Relaxed structures from a DFT study of interstitial B at the coincidence interface of RuAl(110) with Ta-terminated WC-type TaN(0001)

They can include metastable forms and reference structures, such as a clean host or a free molecule. Learned potentials proposed many of the starting structures, and made any amorphous part.

A slab (Al72BN60Ru72Ta80), relaxed in r2SCAN with the first 64 atoms held:
285
Lattice="5.9655 8.4365 0 -11.931 8.4365 0 0 0 34.61" pbc="T T F"
N -7.121 5.087 13.635
N -4.138 9.305 13.635
N 0.288 2.91 13.717
N -2.124 4.574 13.695
N 0.577 5.854 13.723
N -4.454 6.329 13.667
N -9.497 6.762 13.686
N 3.271 7.128 13.717
N -1.829 7.568 13.686
N -6.803 8.029 13.68
N 0.858 8.792 13.695
N -9.223 9.69 13.701
N 3.56 10.072 13.723
N -1.472 10.547 13.667
N -6.514 10.981 13.686
N 1.154 11.786 13.686
N -3.82 12.247 13.68
N -8.938 12.615 13.714
N -6.24 13.908 13.701
N -5.955 16.833 13.714
Ta -5.48 4.962 15.148
Ta -7.744 6.663 15.117
Ta -5.074 7.925 15.134
Ta -2.498 9.18 15.148
Ta -4.761 10.881 15.117
Ta -2.091 12.143 15.134
Ta -0.699 1.495 15.214
Ta -3.192 3.158 15.166
Ta -0.463 4.375 15.161
Ta 2.284 5.713 15.214
Ta -2.798 6.119 15.161
Ta -0.21 7.376 15.166
Ta -10.173 8.265 15.16
Ta 2.52 8.593 15.161
Ta -7.499 9.578 15.185
Ta 0.185 10.337 15.161
Ta -9.926 11.238 15.174
Ta -7.19 12.484 15.16
Ta -4.517 13.796 15.185
Ta -6.944 15.456 15.174
Ru -2.602 7.623 17.318
Ru 0.381 11.841 17.318
Ru 0.407 3.446 17.375
Ru -8.766 7.546 17.354
Ru -5.931 7.513 17.41
Ru 3.39 7.664 17.375
Ru -2.948 11.731 17.41
Ru -5.783 11.764 17.354
Ru -8.652 11.877 17.371
Ru -5.669 16.095 17.371
Ru -2.416 3.528 17.461
Ru 0.566 7.746 17.461
Al -7.264 5.331 17.554
Al -4.137 5.532 17.618
Al -1.043 5.674 17.604
Al -4.282 9.549 17.554
Al -10.13 9.738 17.606
Al -1.155 9.75 17.618
Al 1.939 9.892 17.604
Al -7.148 13.956 17.606
Al -1.139 1.342 17.839
Al 1.844 5.56 17.839
Al -7.227 9.692 17.823
Al -4.244 13.91 17.823
Ta -0.691 1.522 6.522
Ta -3.074 3.207 6.514
Ta -0.391 4.473 6.52
Ta -5.459 4.899 6.502
Ta 2.292 5.741 6.522
Ta -2.775 6.161 6.508
Ta -7.848 6.593 6.503
Ta -0.091 7.425 6.514
Ta -5.162 7.855 6.5
Ta -10.237 8.279 6.515
Ta 2.591 8.691 6.52
Ta -2.476 9.117 6.502
Ta -7.552 9.546 6.509
Ta 0.208 10.379 6.508
Ta -4.865 10.811 6.503
Ta -9.939 11.228 6.521
Ta -2.179 12.074 6.5
Ta -7.254 12.497 6.515
Ta -4.569 13.764 6.509
Ta -6.956 15.446 6.521
N 0.303 2.928 7.991
N -2.081 4.614 7.983
N 0.602 5.879 7.989
N -4.464 6.308 7.97
N 3.286 7.146 7.991
N -1.781 7.57 7.976
N -6.851 8.002 7.971
N 0.902 8.832 7.983
N -4.166 9.265 7.968
N -9.24 9.685 7.984
N 3.585 10.097 7.989
N -1.481 10.527 7.97
N -6.555 10.953 7.977
N 1.202 11.788 7.976
N -3.868 12.22 7.971
N -8.943 12.634 7.989
N -1.183 13.483 7.968
N -6.258 13.903 7.984
N -3.572 15.171 7.977
N -5.961 16.852 7.989
Ta -0.691 1.524 9.401
Ta -3.075 3.209 9.39
Ta -0.392 4.474 9.397
Ta -5.456 4.905 9.374
Ta 2.292 5.742 9.401
Ta -2.774 6.166 9.381
Ta -7.841 6.6 9.374
Ta -0.092 7.428 9.39
Ta -5.157 7.863 9.372
Ta -10.232 8.282 9.391
Ta 2.591 8.692 9.397
Ta -2.473 9.124 9.374
Ta -7.545 9.551 9.384
Ta 0.209 10.384 9.381
Ta -4.859 10.818 9.374
Ta -9.936 11.23 9.397
Ta -2.174 12.081 9.372
Ta -7.249 12.5 9.391
Ta -4.562 13.769 9.384
Ta -6.953 15.448 9.397
N 0.299 2.922 10.847
N -2.086 4.61 10.835
N -7.142 5.055 10.812
N 0.6 5.873 10.844
N -4.462 6.313 10.817
N 3.282 7.14 10.847
N -1.784 7.57 10.825
N -6.844 8.014 10.819
N 0.896 8.828 10.835
N -4.16 9.273 10.811
N -9.232 9.688 10.838
N 3.583 10.091 10.844
N -1.479 10.532 10.817
N -6.551 10.957 10.828
N 1.199 11.788 10.825
N -3.861 12.232 10.819
N -8.943 12.635 10.845
N -6.249 13.906 10.838
N -3.568 15.175 10.828
N -5.96 16.853 10.845
Ta -7.831 6.614 12.25
Ta -4.848 10.832 12.25
Ta -0.7 1.511 12.303
Ta -3.09 3.194 12.278
Ta -0.406 4.463 12.286
Ta -5.453 4.913 12.256
Ta 2.282 5.729 12.303
Ta -2.781 6.159 12.267
Ta -0.107 7.413 12.278
Ta -5.145 7.876 12.25
Ta -10.227 8.287 12.277
Ta 2.577 8.681 12.286
Ta -2.47 9.131 12.256
Ta -7.533 9.563 12.28
Ta 0.201 10.377 12.267
Ta -9.938 11.224 12.286
Ta -2.162 12.094 12.25
Ta -7.244 12.506 12.277
Ta -4.55 13.781 12.28
Ta -6.955 15.442 12.286
Al -4.136 3.452 19.61
Ru -5.68 5.508 19.605
Ru -2.641 5.547 19.635
Al -4.176 7.596 19.6
Al -1.154 7.671 19.611
Ru -2.699 9.726 19.605
Ru 0.342 9.765 19.636
Al -1.192 11.815 19.6
Ru 0.362 1.302 19.729
Al -1.113 3.433 19.715
Al 1.816 3.443 19.681
Ru 3.345 5.52 19.73
Ru 0.318 5.559 19.703
Al -10.145 7.587 19.672
Al -7.214 7.599 19.698
Al 1.871 7.651 19.715
Al 4.801 7.661 19.68
Ru -8.698 9.73 19.715
Ru -5.661 9.687 19.664
Ru 3.302 9.777 19.702
Al -7.162 11.806 19.672
Al -4.231 11.818 19.697
Ru -5.716 13.948 19.715
Ru -2.679 13.905 19.664
Al -4.164 5.523 21.741
Ru -2.669 7.633 21.739
Al -1.187 9.741 21.736
Ru 0.316 11.851 21.741
Al -1.164 1.315 21.812
Ru -2.671 3.424 21.773
Ru 0.325 3.428 21.805
Al -7.143 5.507 21.775
Al -1.185 5.532 21.799
Al 1.818 5.534 21.817
Ru -8.652 7.612 21.791
Ru -5.655 7.616 21.76
Ru 0.313 7.641 21.773
Ru 3.31 7.644 21.805
Al -7.147 9.722 21.787
Al -4.16 9.725 21.776
Al 1.801 9.75 21.798
Ru -8.638 11.842 21.798
Ru -5.667 11.831 21.789
Ru -2.672 11.835 21.76
Al -4.171 13.94 21.793
Ru -5.654 16.059 21.798
Al -10.135 9.736 21.853
Al -7.149 13.954 21.855
Ru 0.302 1.307 23.929
Al -4.163 3.409 23.879
Al -1.18 3.421 23.904
Al 1.803 3.411 23.916
Ru -5.646 5.519 23.884
Ru -2.682 5.523 23.891
Ru 0.314 5.531 23.911
Ru 3.29 5.523 23.932
Al -10.135 7.63 23.912
Al -7.143 7.619 23.881
Al -4.158 7.632 23.862
Al -1.188 7.628 23.87
Al 1.809 7.64 23.898
Al 4.792 7.63 23.921
Ru -8.618 9.734 23.907
Ru -5.653 9.731 23.901
Ru -2.667 9.739 23.887
Ru 0.291 9.741 23.875
Ru 3.303 9.747 23.906
Al -7.145 11.848 23.903
Al -4.161 11.839 23.881
Al -1.176 11.852 23.863
Ru -5.645 13.951 23.922
Ru -2.674 13.951 23.897
Al 1.772 9.741 25.941
Al -1.186 1.304 26.032
Ru -2.673 3.409 26.012
Ru 0.305 3.409 26.025
Al -7.143 5.519 25.988
Al -4.163 5.516 25.998
Al -1.184 5.521 26.002
Al 1.797 5.523 26.025
Ru -8.626 7.625 25.992
Ru -5.649 7.625 25.974
Ru -2.676 7.628 25.972
Ru 0.302 7.632 25.982
Ru 3.295 7.64 26.024
Al -10.095 9.739 25.966
Al -7.138 9.739 26.015
Al -4.16 9.738 26.003
Al -1.184 9.739 25.998
Ru -5.646 11.847 25.99
Ru -2.669 11.847 25.974
Ru 0.305 11.85 25.975
Ru -8.63 11.852 26.003
Al -7.139 13.959 26.025
Al -4.158 13.961 26.016
Ru -5.654 16.074 26.032
Al -1.194 3.413 28.122
Al 1.81 3.439 28.103
Al -4.183 3.452 28.085
Ru -5.666 5.535 28.085
Ru -2.671 5.544 28.093
Ru 0.293 5.528 28.106
Ru 3.301 5.512 28.114
Al -10.106 7.593 28.101
Al -7.146 7.645 28.075
Al -4.168 7.639 28.067
Al -1.178 7.645 28.067
Al 1.785 7.597 28.092
Al 4.788 7.624 28.13
Ru -8.659 9.737 28.097
Ru -5.649 9.739 28.101
Ru -2.666 9.738 28.093
Ru 0.339 9.742 28.078
Ru 3.234 9.74 28.145
Al -7.143 11.835 28.085
Al -4.147 11.84 28.073
Al -1.169 11.835 28.067
Ru -5.649 13.934 28.112
Ru -2.65 13.943 28.093
Ru 0.358 1.301 28.153
B -1.189 1.302 29.307
